Relaxed surfaces of CoCuSb2Mg2 (P-4m2)

Miller indices refer to the conventional cell with roughly a = 4.3 Å, c = 6.0 Å. A slab's termination, or an adsorbate's site, needn't be the most stable one. Unless it was free, the lattice is the bulk crystal's, which may come from another functional.

A (001) slab (4 Co, 4 Cu, 8 Mg and 8 Sb atoms), relaxed in RPBE:
24
Lattice="6.1776 0 0 0 6.1776 0 0 0 26.8603" pbc="T T F"
Cu 3.089 0 7.492
Sb 1.538 1.55 8.824
Mg 4.755 1.666 8.801
Mg 1.423 4.512 8.801
Sb 4.639 4.627 8.824
Co 0 0 10.271
Co 3.089 3.089 10.271
Mg 1.551 1.538 11.828
Sb 4.639 1.55 11.778
Sb 1.539 4.628 11.778
Mg 4.627 4.64 11.828
Cu 3.089 0 13.429
Cu 0 3.089 13.431
Mg 4.64 1.551 15.032
Mg 1.538 4.627 15.032
Sb 1.55 1.539 15.082
Sb 4.628 4.639 15.082
Co 0 0 16.589
Co 3.089 3.089 16.589
Sb 4.627 1.538 18.036
Sb 1.55 4.639 18.036
Mg 1.666 1.423 18.06
Mg 4.512 4.755 18.06
Cu 0 3.089 19.368

A (001) slab with H added as an adsorbate (4 Co, 4 Cu, 1 H, 8 Mg and 8 Sb atoms), relaxed in RPBE with the first 17 atoms held:
25
Lattice="6.1776 0 0 0 6.1776 0 0 0 26.8603" pbc="T T F"
Cu 3.089 0 6.242
Sb 1.538 1.55 7.574
Mg 4.755 1.666 7.551
Mg 1.423 4.512 7.551
Sb 4.639 4.627 7.574
Co 0 0 9.021
Co 3.089 3.089 9.021
Sb 4.639 1.55 10.528
Sb 1.539 4.628 10.528
Mg 1.551 1.538 10.578
Mg 4.627 4.64 10.578
Cu 3.089 0 12.179
Cu 0 3.089 12.181
Sb 1.55 1.539 13.832
Mg 4.64 1.551 13.782
Mg 1.538 4.627 13.782
Sb 4.628 4.639 13.832
Co 0.017 0.014 15.33
Co 3.075 3.072 15.33
Sb 4.685 1.562 16.71
Sb 1.527 4.581 16.71
Mg 4.638 4.629 16.84
Mg 1.813 1.276 17.071
Cu 0.217 2.872 18.192
H 1.254 1.835 18.88

A (001) slab with H added as an adsorbate (4 Co, 4 Cu, 1 H, 8 Mg and 8 Sb atoms), relaxed in RPBE with the first 17 atoms held:
25
Lattice="6.1776 0 0 0 6.1776 0 0 0 26.8603" pbc="T T F"
Cu 3.089 0 6.242
Sb 1.538 1.55 7.574
Mg 4.755 1.666 7.551
Mg 1.423 4.512 7.551
Sb 4.639 4.627 7.574
Co 0 0 9.021
Co 3.089 3.089 9.021
Sb 4.639 1.55 10.528
Sb 1.539 4.628 10.528
Mg 1.551 1.538 10.578
Mg 4.627 4.64 10.578
Cu 3.089 0 12.179
Cu 0 3.089 12.181
Sb 1.55 1.539 13.832
Mg 4.64 1.551 13.782
Mg 1.538 4.627 13.782
Sb 4.628 4.639 13.832
Co 6.162 0.009 15.346
Co 3.098 3.074 15.346
Sb 4.69 1.601 16.68
Mg 1.65 1.434 16.848
Sb 1.49 4.579 16.778
Mg 4.522 4.739 16.848
Cu 0.056 3.144 18.39
H 5.672 2.583 19.693
